Relaxed crystal structures

Cu2Sn3SiN4 (R-3m), relaxed in r2SCAN+rVV10:
{"group": "R-3m", "cell": {"a": 6.729, "c": 21.487}, "sites": [["Cu", "3a", 0, 0, 0], ["Cu", "9e", 0.5, 0, 0], ["Sn", "18h", 0.1563, 0.8437, 0.1008], ["Si", "6c", 0, 0, 0.234], ["N", "6c", 0, 0, 0.314], ["N", "18h", 0.1415, 0.8585, 0.2041]]}

Sn2SiN4 (Fd-3m), relaxed in r2SCAN+rVV10:
{"group": "Fd-3m", "origin": 2, "cell": {"a": 8.585}, "sites": [["Si", "8a", 0.125, 0.125, 0.125], ["Sn", "16d", 0.5, 0.5, 0.5], ["N", "32e", 0.2473, 0.2473, 0.2473]]}

Cu2Sn3SiN4 (P-421m), relaxed in r2SCAN+rVV10:
{"group": "P-42_1m", "cell": {"a": 4.104, "c": 85.931}, "sites": [["Si", "2a", 0, 0, 0], ["N", "4e", 0.229, 0.729, 0.0112], ["Si", "2c", 0, 0.5, 0.0241], ["N", "4e", 0.2668, 0.7668, -0.0367], ["Si", "4d", 0, 0, 0.048], ["N", "4e", 0.256, 0.756, 0.0593], ["Cu", "2c", 0, 0.5, 0.077], ["Sn", "2c", 0, 0.5, -0.0782], ["Cu", "4d", 0, 0, 0.0973], ["Sn", "2c", 0, 0.5, 0.1181], ["Cu", "2c", 0, 0.5, -0.115], ["Sn", "2c", 0, 0.5, -0.1453], ["Cu", "2c", 0, 0.5, 0.1484], ["Cu", "4d", 0, 0, 0.1656], ["Sn", "2c", 0, 0.5, 0.1862], ["Cu", "2c", 0, 0.5, -0.1828], ["Sn", "2c", 0, 0.5, -0.2132], ["Sn", "2c", 0, 0.5, 0.2223], ["Sn", "2c", 0, 0.5, -0.2512], ["Sn", "2c", 0, 0.5, 0.2587], ["Sn", "2c", 0, 0.5, -0.2879], ["Sn", "2c", 0, 0.5, 0.2986], ["Sn", "2c", 0, 0.5, -0.3236], ["Sn", "2c", 0, 0.5, 0.334], ["N", "4e", 0.0943, 0.5943, -0.3705], ["N", "4e", 0.0942, 0.5942, 0.399], ["N", "4e", 0.0942, 0.5942, -0.4278], ["N", "4e", 0.0942, 0.5942, 0.4566], ["N", "4e", 0.0942, 0.5942, -0.4855]]}

Cu2Sn3SiN4 (P-1), relaxed in r2SCAN+rVV10:
{"group": "P-1", "cell": {"a": 7.527, "b": 2.997, "c": 64.064, "alpha": 90.68, "beta": 90.88, "gamma": 89.99}, "sites": [["Si", "2i", 0.5507, 0.2569, 0.0277], ["Si", "2i", 0.9295, 0.2583, 0.033], ["Si", "2i", 0.2254, 0.7528, 0.0113], ["Si", "2i", 0.719, 0.7657, 0.0625], ["N", "2i", 0.7516, 0.2538, 0.0152], ["N", "2i", 0.1227, 0.2548, 0.019], ["N", "2i", 0.4368, 0.7556, 0.0225], ["N", "2i", 0.9119, 0.7619, 0.0472], ["N", "2i", 0.6142, 0.2636, 0.0542], ["N", "2i", 0.7487, 0.7721, 0.089], ["Sn", "2i", 0.917, 0.2755, 0.1029], ["Sn", "2i", 0.2627, 0.2695, 0.08], ["Cu", "2i", 0.5088, 0.775, 0.1018], ["Cu", "2i", 0.2087, 0.7787, 0.1172], ["Sn", "2i", 0.4606, 0.2836, 0.1372], ["Sn", "2i", 0.9211, 0.2864, 0.1486], ["Cu", "2i", 0.6501, 0.7902, 0.1634], ["Cu", "2i", 0.2116, 0.7883, 0.1568], ["Sn", "2i", 0.2194, -0.2023, 0.1971], ["Sn", "2i", 0.7142, 0.7989, 0.2028], ["Cu", "2i", 0.4488, 0.3038, 0.2203], ["Cu", "2i", 0.9844, 0.3034, 0.2191], ["Sn", "2i", 0.4684, -0.1868, 0.2553], ["Sn", "2i", 0.9856, -0.187, 0.2544], ["Cu", "2i", 0.2276, 0.3195, 0.2767], ["Cu", "2i", 0.7309, 0.3177, 0.2728], ["Sn", "2i", 0.2339, -0.1714, 0.3111], ["Sn", "2i", 0.7359, -0.1738, 0.3061], ["Sn", "2i", 0.518, 0.8364, 0.3438], ["Sn", "2i", 0.96, 0.8368, 0.344], ["N", "2i", 0.2495, 0.2578, 0.3884], ["N", "2i", 0.2915, 0.2433, 0.4048], ["N", "2i", 0.6907, 0.6957, 0.3995], ["N", "2i", 0.8355, 0.6934, 0.4012], ["N", "2i", 0.0879, 0.7383, 0.4445], ["N", "2i", 0.9709, 0.7378, 0.4545], ["N", "2i", 0.5886, 0.2226, 0.4439], ["N", "2i", 0.477, 0.2279, 0.4546], ["N", "2i", 0.193, 0.2513, 0.4944], ["N", "2i", 0.3062, 0.255, 0.5053]]}

Si3N4 (I-42m), relaxed in r2SCAN+rVV10:
{"group": "I-42m", "cell": {"a": 4.141, "c": 8.204}, "sites": [["Si", "2a", 0, 0, 0], ["Si", "4d", 0, 0.5, 0.25], ["N", "8i", 0.228, 0.228, 0.1337]]}

Cu2Sn3SiN4 (P21), relaxed in r2SCAN+rVV10:
{"group": "P2_1", "cell": {"a": 4.028, "b": 4.156, "c": 85.688, "beta": 90.24}, "sites": [["Si", "2a", 0.75, 0, 0.0002], ["N", "2a", 0.9814, 0.7282, 0.0113], ["N", "2a", 0.5207, 0.2718, 0.0113], ["Si", "2a", 0.7522, 0.5, 0.0242], ["N", "2a", 0.5194, 0.7333, 0.0369], ["N", "2a", 0.9872, 0.2667, 0.0369], ["Si", "2a", 0.7544, 0, 0.0482], ["Si", "2a", 0.2544, 0.5, 0.0484], ["N", "2a", 0.0102, 0.7537, 0.0596], ["N", "2a", 0.5006, 0.2464, 0.0596], ["Cu", "2a", 0.7574, 0.5004, 0.0789], ["Sn", "2a", 0.2571, 0.0003, 0.0782], ["Cu", "2a", 0.7592, 0.0007, 0.0976], ["Sn", "2a", 0.2609, 0.5005, 0.1041], ["Sn", "2a", 0.7626, 0.0003, 0.1281], ["Cu", "2a", 0.263, 0.5003, 0.1345], ["Cu", "2a", 0.2646, 0.0003, 0.1497], ["Sn", "2a", 0.7649, 0.5003, 0.1558], ["Sn", "2a", 0.2673, 1.0003, 0.1802], ["Cu", "2a", 0.7679, 0.5002, 0.1864], ["Cu", "2a", 0.7692, 0.0001, 0.2019], ["Sn", "2a", 0.2698, 0.5, 0.2078], ["Sn", "2a", 0.772, 0.0003, 0.2323], ["Cu", "2a", 0.2726, 0.5001, 0.2383], ["Cu", "2a", 0.2741, -0.0002, 0.255], ["Sn", "2a", 0.7746, 0.5003, 0.2598], ["Sn", "2a", 0.2777, -0.0004, 0.2859], ["Sn", "2a", 0.7788, 0.4988, 0.2985], ["Sn", "2a", 0.281, -0.0042, 0.3221], ["Sn", "2a", 0.7818, 0.496, 0.3336], ["N", "2a", 0.3471, 0.9115, 0.3693], ["N", "2a", 0.1637, 0.1046, 0.3703], ["N", "2a", 0.838, 0.6104, 0.3983], ["N", "2a", 0.6533, 0.4178, 0.3986], ["N", "2a", 0.3376, 0.9138, 0.4274], ["N", "2a", 0.1528, 0.1065, 0.4274], ["N", "2a", 0.8395, 0.6052, 0.4564], ["N", "2a", 0.6547, 0.4125, 0.4564], ["N", "2a", 0.3414, 0.9118, 0.4855], ["N", "2a", 0.1566, 0.1045, 0.4855]]}

Cu2Sn3SiN4 (Cm), relaxed in r2SCAN+rVV10:
{"group": "Cm", "cell": {"a": 5.742, "b": 5.742, "c": 88.044, "beta": 89.91}, "sites": [["Si", "4b", 0.25, 0.25, 0], ["Si", "2a", -0.0006, 0, 0.0237], ["Si", "2a", 0.5006, 0, -0.0237], ["Si", "4b", 0.2488, 0.25, 0.0473], ["Si", "4b", 0.2518, 0.2507, -0.0474], ["N", "2a", 0.2302, 0, 0.0111], ["N", "2a", 0.7692, 0, 0.0111], ["N", "4b", 0.5003, 0.2301, -0.011], ["N", "2a", 0.2678, 0, -0.0362], ["N", "2a", 0.735, 0, -0.0361], ["N", "4b", -0.0009, 0.2341, 0.0362], ["N", "2a", 0.2541, 0, 0.0584], ["N", "2a", 0.743, 0, 0.0584], ["N", "4b", 0.0019, 0.2445, -0.0585], ["Sn", "2a", 0.0156, 0, -0.0758], ["Cu", "2a", -0.0019, 0, 0.0758], ["Sn", "2a", 0.4981, 0, 0.0769], ["Cu", "4b", 0.2476, 0.2499, 0.0959], ["Sn", "2a", -0.0029, 0, 0.1166], ["Cu", "2a", 0.4972, 0, 0.1135], ["Sn", "2a", 0.4963, 0, 0.1431], ["Cu", "2a", -0.0034, 0, 0.1462], ["Cu", "4b", 0.246, 0.2501, 0.1634], ["Sn", "2a", -0.0046, 0, 0.1838], ["Cu", "2a", 0.4955, 0, 0.1802], ["Sn", "2a", 0.4947, 0, 0.2099], ["Cu", "2a", -0.0055, 0, 0.2135], ["Cu", "4b", 0.2442, 0.2498, 0.2303], ["Sn", "2a", -0.0064, 0, 0.2507], ["Cu", "2a", 0.4941, 0, 0.2473], ["Sn", "2a", 0.4921, 0, 0.277], ["Cu", "2a", -0.0079, 0, 0.2803], ["Cu", "4b", 0.2416, 0.2502, 0.2973], ["Sn", "2a", -0.009, 0, 0.3178], ["Cu", "2a", 0.4909, 0, 0.3141], ["Sn", "2a", 0.4877, 0, 0.3438], ["Sn", "2a", -0.0113, 0, 0.3542], ["Sn", "2a", 0.5135, 0, 0.3802], ["Sn", "2a", 0.0147, 0, 0.3924], ["Sn", "2a", 0.5011, 0, 0.4162], ["Sn", "2a", -0.0017, 0, 0.4297], ["Sn", "2a", 0.4486, 0, 0.4531], ["Sn", "2a", -0.0619, 0, 0.4694], ["Sn", "2a", 0.432, 0, 0.4886], ["Sn", "2a", -0.0874, 0, 0.5077], ["Sn", "2a", 0.418, 0, 0.5241], ["Sn", "2a", -0.0026, 0, 0.549], ["Sn", "2a", 0.5045, 0, 0.5628], ["Sn", "2a", 0.0229, 0, 0.5845], ["Sn", "2a", 0.5233, 0, 0.5974], ["N", "2a", 0.1198, 0, 0.6326], ["N", "2a", 0.9292, 0, 0.6323], ["N", "4b", 0.5262, 0.0952, 0.6605], ["N", "2a", 0.1191, 0, 0.6889], ["N", "2a", 0.9287, 0, 0.689], ["N", "4b", 0.5221, 0.0952, 0.7174], ["N", "2a", 0.1166, 0, 0.7458], ["N", "2a", 0.9262, 0, 0.7459], ["N", "4b", 0.5203, 0.0952, 0.7743], ["N", "2a", 0.1144, 0, 0.8028], ["N", "2a", 0.924, 0, 0.8028], ["N", "4b", 0.5182, 0.0952, 0.8313], ["N", "2a", 0.1118, 0, 0.8596], ["N", "2a", 0.9214, 0, 0.8597], ["N", "4b", 0.5157, 0.0953, 0.8879]]}

Cu2Sn3SiN4 (Pm), relaxed in r2SCAN+rVV10:
{"group": "Pm", "cell": {"a": 5.512, "b": 57.823, "c": 4.807, "beta": 90.11}, "sites": [["Cu", "1a", 0.333, 0, 0], ["Cu", "1a", 0.4044, 0, 0.5], ["N", "1a", 0.104, 0, 0.2942], ["N", "1a", 0.6333, 0, 0.7949], ["Si", "2c", 0.7165, 0.0283, -0.1413], ["Si", "2c", 0.0212, 0.0283, 0.3588], ["N", "2c", 0.7424, 0.0349, 0.2089], ["N", "2c", -0.0049, 0.0348, 0.7089], ["N", "2c", 0.2429, 0.0462, 0.2091], ["N", "2c", 0.4948, 0.0462, 0.7092], ["Si", "2c", 0.2156, 0.0529, -0.1415], ["Si", "2c", 0.5221, 0.0529, 0.359], ["N", "2c", 0.6105, 0.0811, 0.3007], ["N", "2c", 0.1251, 0.0809, 0.801], ["Cu", "2c", 0.8472, 0.0831, 0.0277], ["Cu", "2c", -0.1113, 0.0846, 0.5264], ["Sn", "2c", 0.5077, 0.1162, 0.3451], ["Sn", "2c", 0.2217, 0.1158, 0.8528], ["Cu", "2c", 0.9452, 0.1346, 0.4281], ["Cu", "2c", 0.646, 0.1605, 0.1903], ["Cu", "2c", 1.0023, 0.1538, 0.9167], ["Cu", "2c", 0.5957, 0.1534, 0.6835], ["Sn", "2c", 0.2041, 0.173, 0.4075], ["Sn", "2c", 0.8024, 0.1955, 0.8284], ["Cu", "2c", 0.3409, 0.183, 0.9095], ["Sn", "2c", 0.7622, 0.2322, 0.3864], ["Sn", "2c", 0.2616, 0.223, 1.1437], ["Sn", "2c", 0.2615, 0.2568, 0.6527], ["Sn", "2c", 0.763, 0.2672, -0.114], ["Sn", "2c", 0.2504, 0.2989, 1.2308], ["Sn", "2c", 0.7511, 0.3079, 0.5059], ["Sn", "2c", 0.2521, 0.3326, 0.7499], ["Sn", "2c", 0.7522, 0.3397, 0.007], ["N", "2c", 0.2296, 0.3906, 1.1518], ["N", "2c", 0.1435, 0.4054, 1.0498], ["N", "2c", 0.7479, 0.3901, 0.5685], ["N", "2c", 0.6224, 0.4045, 0.6028], ["N", "2c", 0.1187, 0.4439, 0.5459], ["N", "2c", 0.2675, 0.4557, 0.5957], ["N", "2c", 0.6368, 0.4417, 1.0963], ["N", "2c", 0.7505, 0.4565, 1.0434], ["N", "1b", -0.1589, 0.5, 0.571], ["N", "1b", 0.6634, 0.5, 1.4692]]}

Cu2Sn3SiN4 (P21), relaxed in r2SCAN+rVV10:
{"group": "P2_1", "cell": {"a": 4.057, "b": 4.102, "c": 89.069, "beta": 91.32}, "sites": [["Si", "2a", 0.75, 0, 0.0001], ["N", "2a", 0.9856, 0.7294, 0.0109], ["N", "2a", 0.5254, 0.2706, 0.0109], ["Si", "2a", 0.7617, 0.5, 0.0234], ["N", "2a", 0.5355, 0.732, 0.0357], ["N", "2a", 1.0004, 0.2679, 0.0357], ["Si", "2a", 0.7735, 0, 0.0467], ["Si", "2a", 0.2736, 0.5, 0.0468], ["N", "2a", 0.0469, 0.7683, 0.0574], ["N", "2a", 0.5104, 0.2314, 0.0574], ["Cu", "2a", 0.0372, 0.7492, 0.0785], ["Cu", "2a", 0.5339, 0.241, 0.0785], ["Cu", "2a", 0.0424, 0.2495, 0.0952], ["Sn", "2a", 0.5487, 0.7409, 0.0983], ["Sn", "2a", 0.0569, 0.2339, 0.1246], ["Cu", "2a", 0.5594, 0.7488, 0.1273], ["Cu", "2a", 0.0679, 0.7254, 0.1445], ["Cu", "2a", 0.5664, 0.2551, 0.1445], ["Cu", "2a", 0.0742, 0.2224, 0.1602], ["Sn", "2a", 0.5775, 0.7509, 0.1654], ["Sn", "2a", 0.0873, 0.2679, 0.1887], ["Cu", "2a", 0.5904, 0.6966, 0.1955], ["Sn", "2a", 0.1001, 0.8761, 0.2159], ["Sn", "2a", 0.6047, 0.3883, 0.2251], ["Sn", "2a", 0.1205, 1.0829, 0.2639], ["Sn", "2a", 0.6167, 0.585, 0.2564], ["Sn", "2a", 0.1373, 0.9767, 0.2959], ["Sn", "2a", 0.6418, 0.4861, 0.3056], ["Sn", "2a", 0.1514, 1.0825, 0.33], ["Sn", "2a", 0.6562, 0.5785, 0.3392], ["N", "2a", 0.2743, 0.9566, 0.3745], ["N", "2a", 0.0863, 1.1479, 0.3744], ["N", "2a", 0.789, 0.6462, 0.402], ["N", "2a", 0.601, 0.4552, 0.4021], ["N", "2a", 0.3035, 0.9536, 0.43], ["N", "2a", 0.1155, 1.1445, 0.4299], ["N", "2a", 0.8192, 0.6432, 0.458], ["N", "2a", 0.6312, 0.4523, 0.458], ["N", "2a", 0.3354, 0.9511, 0.486], ["N", "2a", 0.1473, 1.142, 0.4859]]}

Cu2Sn3SiN4 (P21), relaxed in r2SCAN+rVV10:
{"group": "P2_1", "cell": {"a": 4.126, "b": 4.143, "c": 84.9, "beta": 88.37}, "sites": [["Si", "2a", 0.75, 0.0004, 0], ["N", "2a", 0.9716, 0.7283, 0.0113], ["N", "2a", 0.5152, 0.2725, 0.0113], ["Si", "2a", 0.7359, 0.5005, 0.0242], ["N", "2a", 0.4949, 0.7327, 0.0369], ["N", "2a", 0.9608, 0.2672, 0.0369], ["Si", "2a", 0.7214, 0, 0.0482], ["Si", "2a", 0.2212, 0.5002, 0.0483], ["N", "2a", -0.0267, 0.7588, 0.0594], ["N", "2a", 0.4568, 0.2423, 0.0598], ["Sn", "2a", 0.1979, -0.0039, 0.0807], ["Sn", "2a", 0.7042, 0.5023, 0.0811], ["Sn", "2a", 0.43, 0.252, 0.1154], ["Sn", "2a", 0.9257, 0.7526, 0.1237], ["Cu", "2a", 0.9097, 0.758, 0.1546], ["Sn", "2a", 0.4115, 0.2587, 0.151], ["Cu", "2a", 0.8992, 0.258, 0.1716], ["Cu", "2a", 0.3998, 0.7586, 0.1715], ["Sn", "2a", 0.8877, 0.7583, 0.1919], ["Cu", "2a", 0.3893, 0.2585, 0.1882], ["Sn", "2a", 0.3723, 0.2586, 0.219], ["Cu", "2a", 0.8702, 0.7593, 0.2224], ["Cu", "2a", 0.8605, 0.2594, 0.2393], ["Cu", "2a", 0.3602, 0.7585, 0.2393], ["Sn", "2a", 0.8484, 0.7594, 0.2594], ["Cu", "2a", 0.3504, 0.2584, 0.2567], ["Sn", "2a", 0.3323, 0.2631, 0.2872], ["Sn", "2a", 0.8267, 0.7633, 0.297], ["Sn", "2a", 0.3151, 0.2548, 0.3229], ["Sn", "2a", 0.8096, 0.7548, 0.3326], ["N", "2a", 0.3971, 0.159, 0.3702], ["N", "2a", 0.211, 0.3466, 0.3697], ["N", "2a", 0.887, 0.8421, 0.3986], ["N", "2a", 0.7005, 0.6547, 0.3985], ["N", "2a", 0.3743, 0.155, 0.4275], ["N", "2a", 0.1879, 0.3424, 0.4274], ["N", "2a", 0.8616, 0.8414, 0.4565], ["N", "2a", 0.6751, 0.654, 0.4564], ["N", "2a", 0.3496, 0.1541, 0.4856], ["N", "2a", 0.1632, 0.3415, 0.4854]]}

Cu2Sn3SiN4 (P21), relaxed in r2SCAN+rVV10:
{"group": "P2_1", "cell": {"a": 4.106, "b": 4.12, "c": 86.513, "beta": 89.7}, "sites": [["Si", "2a", 0.75, 0, 0], ["N", "2a", 0.9776, 0.7286, 0.0111], ["N", "2a", 0.52, 0.2714, 0.0111], ["Si", "2a", 0.7473, 0.5, 0.0239], ["N", "2a", 0.5129, 0.7329, 0.0364], ["N", "2a", 0.979, 0.2671, 0.0364], ["Si", "2a", 0.7447, 0, 0.0476], ["Si", "2a", 0.2447, 0.5, 0.0476], ["N", "2a", -0.0006, 0.7561, 0.0587], ["N", "2a", 0.4875, 0.2439, 0.0587], ["Cu", "2a", 0.7414, 0.5002, 0.0763], ["Sn", "2a", 0.2415, 0, 0.0775], ["Cu", "2a", 0.7394, 0.0004, 0.0965], ["Cu", "2a", 0.2397, 0.5, 0.0964], ["Sn", "2a", 0.7375, 0.5005, 0.1169], ["Cu", "2a", 0.2374, 0, 0.1137], ["Sn", "2a", 0.235, -0.0011, 0.1439], ["Cu", "2a", 0.7348, 0.5014, 0.1469], ["Cu", "2a", 0.7326, 0.0015, 0.1637], ["Cu", "2a", 0.2329, 0.4988, 0.1637], ["Sn", "2a", 0.7306, 0.5014, 0.1839], ["Cu", "2a", 0.2306, -0.0001, 0.1807], ["Sn", "2a", 0.2315, -0.021, 0.2108], ["Sn", "2a", 0.7314, 0.4745, 0.2195], ["Sn", "2a", 0.211, 0.0373, 0.2587], ["Sn", "2a", 0.7118, 0.5386, 0.253], ["Sn", "2a", 0.2103, -0.0509, 0.2918], ["Sn", "2a", 0.7089, 0.4597, 0.3009], ["Sn", "2a", 0.2033, 0.0634, 0.3265], ["Sn", "2a", 0.7024, 0.559, 0.3353], ["N", "2a", 0.3165, -0.085, 0.3722], ["N", "2a", 0.1288, 0.1022, 0.3711], ["N", "2a", 0.8269, 0.5952, 0.4001], ["N", "2a", 0.6392, 0.407, 0.3998], ["N", "2a", 0.3364, -0.097, 0.4287], ["N", "2a", 0.1489, 0.0911, 0.4282], ["N", "2a", 0.8458, 0.5892, 0.4572], ["N", "2a", 0.6584, 0.4008, 0.4569], ["N", "2a", 0.3464, -0.0937, 0.4856], ["N", "2a", 0.159, 0.0948, 0.4857]]}

CuSi2N3 (Cmc21), relaxed in r2SCAN+rVV10:
{"group": "Cmc2_1", "cell": {"a": 9.378, "b": 5.488, "c": 4.88}, "sites": [["Cu", "4a", 0, 0.9719, 0], ["N", "4a", 0, 0.7342, 0.2829], ["Si", "8b", 0.1749, 0.3487, 0.8401], ["N", "8b", 0.2168, 0.374, 0.1866]]}

Cu2Sn3SiN4 (P3), relaxed in r2SCAN+rVV10:
{"group": "P3", "cell": {"a": 7.949, "c": 5.07}, "sites": [["Cu", "1a", 0, 0, 0], ["Cu", "3d", 0.0408, 0.2004, 0.5631], ["Sn", "3d", 0.095, 0.3836, 0.0571], ["Sn", "3d", 0.4184, 0.3353, 0.5822], ["Si", "1b", "1/3", "2/3", 0.5705], ["Si", "1c", "2/3", "1/3", 0.0706], ["N", "1b", "1/3", "2/3", 0.9199], ["N", "1c", "2/3", "1/3", 0.4214], ["N", "3d", 0.1113, 0.4795, 0.4643], ["N", "3d", 0.5216, 0.4216, 0.9651]]}
